Relaxed structures: Fm-3m NbN(100) on I-42d CdGeAs2(101)

8 cells of NbN(100) on 2 of CdGeAs2(101), with [011] along [010]; the film is strained by +2.3% and −4.3% in the plane and +0.6% along its normal. The learned potential PET-MAD placed the film on the substrate, for up to three pairs of terminations. DFT then relaxed up to 6 Å on each side of the interface, with the rest of the substrate held and the rest of the film rigid, and the same atoms of each slab alone.

The interface (40 As, 20 Cd, 20 Ge, 48 N and 48 Nb atoms), relaxed in r2SCAN+rVV10:
176
Lattice="5.96 0 0 0 12.7451 0 0 0 53.76" pbc="T T F"
As 0.977 7.256 7.171
Cd 2.906 5.736 7.651
Cd 2.511 8.999 8.443
As 1.268 11.304 8.697
As 4.722 4.447 8.856
Ge 0.043 6.516 9.292
As 1.612 2.264 9.662
Ge 2.651 0.144 9.849
As 4.61 8.47 9.965
Ge 3.029 4.044 10.617
Ge 5.907 10.433 10.579
As 1.523 5.924 11.165
As 4.539 12.382 11.193
Cd 0.113 1.718 11.838
Cd 2.962 7.969 11.958
As 4.316 3.532 12.61
As 1.303 9.923 12.571
Cd 0 5.48 13.245
Cd 2.98 11.852 13.245
As 1.49 1.129 14.055
As 4.47 7.501 14.055
Ge 2.98 2.99 14.562
Ge 0 9.363 14.562
As 1.661 4.932 15.221
As 4.641 11.304 15.221
Ge 0 0.501 15.879
Ge 2.98 6.873 15.879
As 4.47 2.362 16.387
As 1.49 8.735 16.387
Cd 0 4.384 17.196
Cd 2.98 10.756 17.196
As 4.299 6.325 17.855
As 1.319 12.698 17.855
Cd 2.98 1.894 18.513
Cd 0 8.267 18.513
As 1.49 3.916 19.323
As 4.47 10.288 19.323
Ge 2.98 5.777 19.83
Ge 0 12.15 19.83
As 4.641 1.346 20.489
As 1.661 7.719 20.489
Ge 0 3.288 21.147
Ge 2.98 9.66 21.147
As 4.47 5.149 21.655
As 1.49 11.522 21.655
Cd 2.98 0.798 22.464
Cd 0 7.171 22.464
As 1.319 2.74 23.123
As 4.299 9.112 23.123
Cd 2.98 4.681 23.781
Cd 0 11.054 23.781
As 4.47 0.33 24.591
As 1.49 6.703 24.591
Ge 0 2.192 25.099
Ge 2.98 8.564 25.099
As 4.641 4.133 25.757
As 1.661 10.506 25.757
Ge 0 6.075 26.416
Ge 2.98 12.448 26.416
As 1.49 1.564 26.923
As 4.47 7.937 26.923
Cd 2.98 3.585 27.733
Cd 0 9.958 27.733
As 1.453 5.653 28.291
As 4.265 11.815 28.431
Cd 5.869 1.056 28.965
Cd 3.016 7.626 29.213
As 4.571 3.234 29.685
As 1.321 9.479 30.094
Ge 0.109 5.164 30.215
Ge 2.999 11.214 30.479
As 1.748 0.539 30.808
As 4.673 6.916 31.237
Ge 2.863 2.634 31.353
As 1.733 4.725 32.064
Ge 0.176 8.699 32.236
Cd 5.788 12.685 32.351
As 4.336 10.563 32.521
Cd 5.004 4.714 32.813
As 4.485 2.119 32.991
N 2.193 0.11 35.07
N 2.213 6.542 35.056
N 2.139 9.636 35.063
N 2.141 3.241 35.175
Nb 0.818 4.906 35.346
N 5.158 6.494 35.259
Nb 0.729 8.093 35.279
Nb 3.567 11.182 35.302
N 5.146 0.065 35.357
Nb 0.692 1.661 35.445
Nb 3.587 1.696 35.374
Nb 3.564 4.872 35.419
Nb 3.638 8.103 35.394
N 5.161 9.679 35.35
Nb 0.758 11.282 35.401
N 5.17 3.317 35.519
Nb 2.033 6.485 37.344
Nb 2.29 9.646 37.344
Nb 2.062 0.11 37.373
Nb 2.301 3.285 37.436
Nb 5.314 6.469 37.435
Nb 5.294 0.115 37.527
N 0.685 1.846 37.53
N 0.675 4.746 37.512
N 3.679 5.034 37.519
N 3.659 7.912 37.47
N 0.673 8.204 37.461
Nb 4.997 9.646 37.525
N 0.67 11.119 37.484
N 3.673 11.382 37.49
N 3.665 1.549 37.552
Nb 4.991 3.29 37.58
N 2.176 6.634 39.607
N 2.163 9.521 39.619
N 2.178 0.237 39.651
Nb 0.533 1.683 39.715
Nb 3.815 1.707 39.713
N 2.164 3.164 39.69
N 5.169 3.461 39.747
Nb 3.514 4.92 39.746
N 5.152 6.339 39.661
Nb 0.544 8.069 39.72
Nb 3.805 8.074 39.698
N 5.162 9.819 39.71
Nb 0.839 11.249 39.745
Nb 3.499 11.242 39.749
N 5.136 12.685 39.709
Nb 0.841 4.918 39.755
Nb 2.178 0.102 41.885
Nb 5.158 0.102 41.885
N 0.688 1.695 41.885
N 3.668 1.695 41.885
Nb 2.178 3.288 41.885
Nb 5.158 3.288 41.885
N 0.688 4.881 41.885
N 3.668 4.881 41.885
Nb 2.178 6.475 41.885
Nb 5.158 6.475 41.885
N 0.688 8.068 41.885
N 3.668 8.068 41.885
Nb 2.178 9.661 41.885
Nb 5.158 9.661 41.885
N 0.688 11.254 41.885
N 3.668 11.254 41.885
N 2.179 0.103 44.056
N 5.159 0.103 44.056
N 2.179 3.29 44.056
N 5.159 3.29 44.056
N 2.179 6.476 44.056
N 5.159 6.476 44.056
N 2.179 9.662 44.056
N 5.159 9.662 44.056
Nb 0.689 1.697 44.256
Nb 3.669 1.697 44.256
Nb 0.689 4.883 44.256
Nb 3.669 4.883 44.256
Nb 0.689 8.07 44.256
Nb 3.669 8.07 44.256
Nb 0.689 11.256 44.256
Nb 3.669 11.256 44.256
Nb 2.186 0.1 46.186
Nb 5.166 0.1 46.186
Nb 2.186 3.286 46.186
Nb 5.166 3.286 46.186
Nb 2.186 6.472 46.186
Nb 5.166 6.472 46.186
Nb 2.186 9.659 46.186
Nb 5.166 9.659 46.186
N 0.696 1.694 46.46
N 3.676 1.694 46.46
N 0.696 4.88 46.46
N 3.676 4.88 46.46
N 0.696 8.066 46.46
N 3.676 8.066 46.46
N 0.696 11.253 46.46
N 3.676 11.253 46.46

The strained slab of Fm-3m NbN(100) alone (48 N and 48 Nb atoms), relaxed in r2SCAN+rVV10:
96
Lattice="5.96 0 0 0 12.7451 0 0 0 25.6" pbc="T T F"
N 2.34 3.145 7.132
N 5.343 3.159 7.145
N 2.363 6.346 7.144
N 5.32 6.332 7.131
N 2.34 9.518 7.132
N 5.343 9.532 7.144
N 2.363 12.718 7.144
N 5.32 12.704 7.131
Nb 0.851 1.547 7.46
Nb 3.846 1.58 7.464
Nb 3.831 4.734 7.459
Nb 0.867 4.767 7.464
Nb 0.851 7.92 7.459
Nb 3.847 7.952 7.464
Nb 0.867 11.139 7.464
Nb 3.831 11.106 7.459
N 3.841 1.377 9.53
N 0.862 1.668 9.534
Nb 2.492 3.109 9.459
Nb 5.196 3.12 9.473
N 0.861 4.563 9.53
N 3.842 4.854 9.534
Nb 2.216 6.307 9.472
Nb 5.472 6.295 9.458
N 3.841 7.749 9.53
N 0.862 8.04 9.534
Nb 2.492 9.482 9.459
Nb 5.196 9.493 9.472
N 0.861 10.935 9.53
N 3.842 11.226 9.534
Nb 2.216 12.679 9.472
Nb 5.472 12.668 9.458
N 2.324 0.142 11.667
Nb 3.967 1.588 11.749
N 2.339 3.045 11.671
N 5.304 3.328 11.668
Nb 0.987 4.774 11.75
N 5.319 6.231 11.67
N 2.324 6.514 11.667
Nb 3.967 7.96 11.749
N 2.339 9.418 11.671
N 5.304 9.7 11.667
Nb 0.987 11.147 11.75
N 5.319 12.604 11.67
Nb 0.694 1.606 11.771
Nb 3.674 4.793 11.771
Nb 0.694 7.979 11.771
Nb 3.674 11.165 11.771
N 0.861 1.467 13.898
N 3.841 1.467 13.898
Nb 2.351 3.06 13.898
Nb 5.331 3.06 13.898
N 0.861 4.653 13.898
N 3.841 4.653 13.898
Nb 2.351 6.246 13.898
Nb 5.331 6.246 13.898
N 0.861 7.84 13.898
N 3.841 7.84 13.898
Nb 2.351 9.433 13.898
Nb 5.331 9.433 13.898
N 0.861 11.026 13.898
N 3.841 11.026 13.898
Nb 2.351 12.619 13.898
Nb 5.331 12.619 13.898
N 2.352 3.062 16.068
N 5.332 3.062 16.068
N 2.352 6.248 16.068
N 5.332 6.248 16.068
N 2.352 9.434 16.068
N 5.332 9.434 16.068
N 2.352 12.62 16.068
N 5.332 12.62 16.068
Nb 0.861 1.469 16.268
Nb 3.841 1.469 16.268
Nb 0.861 4.655 16.268
Nb 3.841 4.655 16.268
Nb 0.861 7.841 16.268
Nb 3.841 7.841 16.268
Nb 0.861 11.028 16.268
Nb 3.841 11.028 16.268
Nb 2.358 3.058 18.198
Nb 5.338 3.058 18.198
Nb 2.358 6.244 18.198
Nb 5.338 6.244 18.198
Nb 2.358 9.431 18.198
Nb 5.338 9.431 18.198
Nb 2.358 12.617 18.198
Nb 5.338 12.617 18.198
N 0.869 1.466 18.473
N 3.849 1.466 18.473
N 0.869 4.652 18.473
N 3.849 4.652 18.473
N 0.869 7.838 18.473
N 3.849 7.838 18.473
N 0.869 11.024 18.473
N 3.849 11.024 18.473
